Relaxed structures from a DFT study of one W atom on free-standing monolayer 1H-MoS2 with two S vacancies, one in each face and as close as they can be, at 2% biaxial tension

They can include metastable forms and reference structures, such as a clean host or a free molecule. Learned potentials proposed many of the starting structures, and made any amorphous part.

A slab (Mo27S52W, net moment 2 μB), relaxed in r2SCAN+rVV10:
80
Lattice="14.5613 8.407 0 -14.5613 8.407 0 0 0 17" pbc="T T F"
S 1.613 2.965 6.861
S -1.763 13.934 6.861
S -4.792 2.766 7.049
S -3.21 5.546 7.032
S -9.719 5.61 7.044
S -6.468 5.579 7.039
S 0.008 5.626 7.006
S 6.494 5.617 7
S 3.273 5.677 6.972
S -11.332 8.409 6.996
S -8.101 8.394 7.023
S -4.866 8.353 7.013
S -1.618 8.38 7
S 1.645 8.425 6.997
S 4.893 8.443 7.014
S 8.152 8.413 7.032
S -3.281 11.14 6.972
S -9.681 11.213 6.982
S -6.475 11.176 6.997
S 0.01 11.184 6.982
S 3.241 11.224 7.023
S 6.495 11.218 7.039
S -4.87 13.993 7.006
S 1.612 14.014 6.996
S -1.508 2.68 7.075
S 11.485 8.371 7.075
Mo 1.688 1.167 8.439
Mo -0.167 14.767 8.439
Mo 0.066 3.763 8.543
Mo 3.269 3.807 8.481
Mo -1.604 6.528 8.55
Mo 8.105 6.531 8.55
Mo 1.643 6.565 8.53
Mo 4.882 6.567 8.534
Mo -3.247 9.301 8.534
Mo 0.005 9.328 8.529
Mo -9.719 9.363 8.543
Mo -8.076 12.144 8.529
Mo -4.865 12.107 8.53
Mo -1.663 12.079 8.481
Mo 1.593 12.141 8.543
Mo -3.227 14.874 8.543
Mo -6.439 3.716 8.577
Mo -3.166 3.682 8.576
Mo -8.098 6.534 8.573
Mo -4.84 6.5 8.564
Mo -11.351 6.553 8.569
Mo -6.477 9.316 8.551
Mo 6.512 9.347 8.564
Mo 9.789 9.306 8.576
Mo 3.254 9.357 8.551
Mo 4.853 12.152 8.574
Mo -1.46 0.842 8.682
W -14.028 8.098 9.942
S 4.856 2.838 10.048
S -0.031 11.188 10.048
S -1.507 2.739 10.139
S -4.795 2.768 10.104
S 1.685 2.882 10.056
S -9.728 5.616 10.105
S -6.462 5.589 10.106
S -3.2 5.568 10.097
S 0.032 5.629 10.08
S 3.266 5.637 10.059
S 6.482 5.604 10.074
S 11.435 8.341 10.139
S -11.436 8.449 10.096
S -8.11 8.417 10.092
S -4.853 8.377 10.086
S -1.612 8.397 10.073
S 1.63 8.417 10.075
S 4.88 8.42 10.086
S 8.138 8.393 10.097
S -6.475 11.192 10.075
S -3.249 11.166 10.059
S 3.216 11.221 10.093
S 6.49 11.208 10.106
S -1.654 13.912 10.056
S -4.86 13.97 10.08
S 1.526 14.086 10.096

A slab (Mo27S52W), relaxed in r2SCAN+rVV10:
80
Lattice="14.5613 8.407 0 -14.5613 8.407 0 0 0 17" pbc="T T F"
S -1.587 2.821 6.939
S 1.585 2.82 6.94
S -11.327 8.37 6.94
S 11.324 8.37 6.939
S -1.651 14.03 6.939
S 1.649 14.03 6.939
S -4.852 2.8 6.961
S 4.85 2.8 6.962
S -9.696 5.598 6.977
S -6.471 5.605 6.962
S -3.238 5.614 6.959
S -0.001 5.618 6.977
S 3.236 5.614 6.959
S 6.469 5.605 6.962
S 9.694 5.597 6.977
S -8.082 8.403 6.959
S -4.855 8.407 6.961
S -1.621 8.408 6.962
S 1.618 8.408 6.962
S 4.853 8.407 6.961
S 8.08 8.403 6.959
S -6.473 11.207 6.962
S -3.245 11.204 6.959
S -0.001 11.213 6.961
S 3.243 11.204 6.959
S 6.471 11.207 6.962
Mo -1.714 0.988 8.518
Mo 1.712 0.989 8.519
Mo -6.472 3.736 8.497
Mo 6.47 3.736 8.497
Mo -3.237 3.75 8.491
Mo -0.001 3.756 8.511
Mo 3.235 3.75 8.492
Mo -11.31 6.529 8.511
Mo -8.082 6.538 8.505
Mo -4.854 6.541 8.499
Mo -1.623 6.546 8.505
Mo 1.621 6.546 8.505
Mo 4.852 6.541 8.499
Mo 8.08 6.538 8.505
Mo 11.307 6.529 8.511
Mo -9.696 9.334 8.492
Mo -6.471 9.339 8.499
Mo -3.239 9.34 8.499
Mo -0.001 9.341 8.497
Mo 3.237 9.34 8.499
Mo 6.469 9.339 8.499
Mo 9.694 9.334 8.492
Mo -4.859 12.136 8.505
Mo -1.631 12.136 8.492
Mo 1.629 12.136 8.491
Mo 4.857 12.136 8.505
Mo -0.001 14.836 8.518
W 14.559 8.406 9.935
S -4.857 2.803 10.023
S 4.855 2.803 10.024
S -9.693 5.595 10.044
S -6.467 5.602 10.037
S -3.242 5.608 10.038
S -0.001 5.622 10.044
S 3.24 5.609 10.038
S 6.465 5.602 10.037
S 9.691 5.595 10.044
S -8.085 8.409 10.038
S -4.855 8.407 10.037
S -1.619 8.413 10.037
S 1.617 8.413 10.037
S 4.853 8.407 10.037
S 8.083 8.409 10.038
S -6.478 11.206 10.037
S -3.238 11.203 10.038
S -0.001 11.207 10.023
S 3.236 11.203 10.038
S 6.476 11.206 10.037
S -1.621 2.817 10.06
S 1.619 2.818 10.061
S -11.312 8.401 10.061
S 11.31 8.401 10.061
S -1.632 14.002 10.061
S 1.629 14.002 10.06

A slab (Mo27S52W, net moment 2 μB), relaxed in r2SCAN+rVV10:
80
Lattice="14.5613 8.407 0 -14.5613 8.407 0 0 0 17" pbc="T T F"
S -11.186 8.295 6.86
S 11.189 8.301 6.863
S -1.622 2.778 6.993
S 1.613 2.77 6.998
S -6.444 5.596 6.996
S -3.223 5.581 7.022
S -0.003 5.569 7.043
S 3.218 5.577 7.022
S 6.441 5.596 6.996
S -8.008 8.38 6.971
S -4.802 8.402 7.013
S -1.599 8.402 7.039
S 1.596 8.4 7.039
S 4.8 8.399 7.013
S 8.007 8.38 6.971
S -9.693 11.207 6.982
S -6.449 11.201 6.999
S -3.199 11.24 7.032
S 3.197 11.237 7.032
S 6.447 11.199 6.999
S 9.688 11.208 6.982
S -0.001 11.259 7.05
S -4.876 13.987 7.006
S 4.876 13.983 7.006
S -1.567 14.146 7.076
S 1.568 14.145 7.075
Mo -12.705 9.257 8.439
Mo 12.707 9.272 8.44
Mo -3.253 3.696 8.542
Mo 3.247 3.691 8.542
Mo -8.054 6.525 8.529
Mo -4.833 6.525 8.55
Mo 8.053 6.525 8.529
Mo -11.268 6.559 8.543
Mo 11.271 6.562 8.543
Mo -9.63 9.311 8.48
Mo -6.433 9.329 8.533
Mo 6.431 9.327 8.533
Mo 9.628 9.312 8.48
Mo -8.083 12.132 8.528
Mo -4.852 12.139 8.549
Mo 4.851 12.137 8.549
Mo 8.079 12.132 8.528
Mo -0.007 3.685 8.569
Mo -1.613 6.513 8.573
Mo 1.608 6.51 8.573
Mo 4.829 6.522 8.55
Mo 3.208 9.349 8.564
Mo -3.211 9.351 8.564
Mo -0.001 9.357 8.577
Mo -1.607 12.21 8.577
Mo 1.606 12.208 8.576
Mo 0.002 15.107 8.682
W 0.004 0.595 9.943
S -9.676 11.169 10.047
S 9.672 11.171 10.047
S -1.606 2.669 10.097
S 1.593 2.66 10.095
S -9.669 5.596 10.08
S -6.458 5.587 10.074
S -3.238 5.562 10.092
S -0.003 5.559 10.105
S 3.233 5.557 10.092
S 6.455 5.587 10.074
S 9.67 5.6 10.079
S -11.221 8.401 10.057
S -8.047 8.394 10.058
S -4.83 8.401 10.085
S -1.611 8.402 10.106
S 1.608 8.399 10.105
S 4.828 8.399 10.085
S 8.045 8.394 10.058
S 11.223 8.406 10.055
S -6.468 11.197 10.073
S -3.224 11.237 10.097
S 3.221 11.235 10.097
S 6.465 11.195 10.073
S -0.001 11.254 10.105
S -1.619 14.119 10.14
S 1.619 14.116 10.139

A slab (Mo27S52W, net moment 2 μB), relaxed in r2SCAN+rVV10:
80
Lattice="14.5613 8.407 0 -14.5613 8.407 0 0 0 17" pbc="T T F"
S -1.601 2.664 6.906
S 1.598 2.664 6.905
S -9.67 5.598 6.921
S -6.457 5.587 6.926
S -3.236 5.559 6.909
S -0.001 5.559 6.896
S 3.234 5.559 6.908
S 6.455 5.587 6.926
S 9.668 5.598 6.921
S -11.223 8.404 6.945
S -8.047 8.394 6.942
S -4.831 8.4 6.915
S -1.611 8.4 6.894
S 1.608 8.4 6.894
S 4.828 8.4 6.915
S 8.045 8.394 6.943
S 11.22 8.404 6.945
S -6.468 11.196 6.928
S -3.224 11.236 6.903
S 3.222 11.236 6.902
S 6.466 11.196 6.927
S -0.001 11.255 6.894
S -1.621 14.117 6.86
S 1.618 14.118 6.86
S -9.676 11.17 6.954
S 9.673 11.17 6.954
W -0.002 0.595 7.059
Mo -0.001 15.107 8.317
Mo -0.001 3.685 8.432
Mo -1.612 6.511 8.427
Mo 1.609 6.511 8.427
Mo -3.211 9.35 8.436
Mo -0.001 9.357 8.422
Mo 3.209 9.35 8.435
Mo -1.608 12.209 8.423
Mo 1.606 12.209 8.423
Mo -3.251 3.694 8.459
Mo 3.248 3.694 8.459
Mo -8.055 6.525 8.471
Mo -4.832 6.524 8.45
Mo 4.829 6.524 8.45
Mo 8.052 6.525 8.471
Mo -11.27 6.56 8.457
Mo 11.268 6.56 8.458
Mo -9.631 9.311 8.52
Mo -6.434 9.328 8.467
Mo 6.431 9.328 8.467
Mo 9.628 9.311 8.521
Mo -8.083 12.132 8.473
Mo -4.853 12.138 8.451
Mo 4.85 12.138 8.45
Mo 8.08 12.132 8.473
Mo -12.706 9.265 8.562
Mo 12.704 9.264 8.562
S -0.001 11.259 9.949
S -1.569 14.145 9.925
S 1.567 14.145 9.924
S -1.619 2.775 10.005
S 1.616 2.775 10.006
S -6.444 5.596 10.004
S -3.221 5.58 9.979
S -0.001 5.57 9.957
S 3.219 5.58 9.978
S 6.441 5.596 10.004
S -8.009 8.38 10.029
S -4.802 8.401 9.987
S -1.599 8.401 9.96
S 1.597 8.401 9.96
S 4.8 8.401 9.987
S 8.006 8.38 10.03
S -9.692 11.208 10.019
S -6.45 11.2 10.001
S -3.199 11.238 9.968
S 3.196 11.238 9.967
S 6.447 11.2 10.001
S 9.689 11.208 10.02
S -4.878 13.985 9.995
S 4.875 13.985 9.994
S -11.188 8.298 10.14
S 11.185 8.297 10.14

A slab (Mo27S52), relaxed in r2SCAN+rVV10:
79
Lattice="14.5613 8.407 0 -14.5613 8.407 0 0 0 17" pbc="T T F"
S -1.584 2.707 6.967
S 1.561 2.707 6.968
S -4.854 2.815 6.965
S 4.831 2.815 6.965
S -9.755 5.645 6.97
S -6.491 5.627 6.967
S -3.238 5.594 6.966
S -0.011 5.583 6.971
S 3.215 5.594 6.967
S 6.468 5.627 6.967
S 9.732 5.645 6.97
S -11.459 8.445 6.967
S -8.132 8.433 6.966
S -4.865 8.426 6.968
S -1.628 8.418 6.967
S 1.605 8.417 6.967
S 4.842 8.426 6.968
S 8.109 8.433 6.966
S 11.436 8.445 6.967
S -6.476 11.234 6.966
S -0.011 11.242 6.965
S 6.454 11.234 6.966
S -3.226 11.252 6.966
S 3.203 11.252 6.966
S -1.553 14.128 6.967
S 1.53 14.128 6.967
Mo -1.478 0.866 8.501
Mo 1.455 0.866 8.501
Mo -3.229 3.714 8.501
Mo -0.011 3.686 8.501
Mo 3.207 3.714 8.501
Mo -6.482 3.755 8.499
Mo 6.459 3.755 8.499
Mo -4.861 6.548 8.499
Mo -1.626 6.536 8.5
Mo 1.604 6.536 8.5
Mo 4.838 6.548 8.499
Mo -11.398 6.594 8.5
Mo -8.121 6.566 8.499
Mo 8.098 6.566 8.499
Mo 11.375 6.594 8.5
Mo -9.764 9.366 8.5
Mo -6.494 9.361 8.499
Mo -3.241 9.369 8.499
Mo -0.011 9.362 8.499
Mo 3.218 9.369 8.499
Mo 6.471 9.361 8.499
Mo 9.741 9.366 8.5
Mo -4.848 12.176 8.499
Mo -1.602 12.199 8.5
Mo 1.579 12.199 8.5
Mo 4.825 12.176 8.499
Mo -0.011 15.141 8.501
S -1.584 2.707 10.035
S 1.561 2.707 10.035
S -4.855 2.816 10.035
S 4.832 2.816 10.035
S -9.754 5.644 10.029
S -6.491 5.627 10.032
S -3.238 5.595 10.034
S -0.011 5.584 10.03
S 3.216 5.595 10.034
S 6.468 5.627 10.032
S 9.731 5.644 10.029
S -11.458 8.444 10.034
S -8.131 8.433 10.033
S -4.865 8.426 10.031
S -1.629 8.418 10.032
S 1.606 8.419 10.032
S 4.842 8.426 10.031
S 8.108 8.433 10.033
S 11.435 8.444 10.034
S -6.476 11.234 10.032
S -0.012 11.241 10.035
S 6.453 11.234 10.032
S -3.226 11.251 10.033
S 3.203 11.251 10.033
S -1.553 14.127 10.034
S 1.53 14.127 10.034
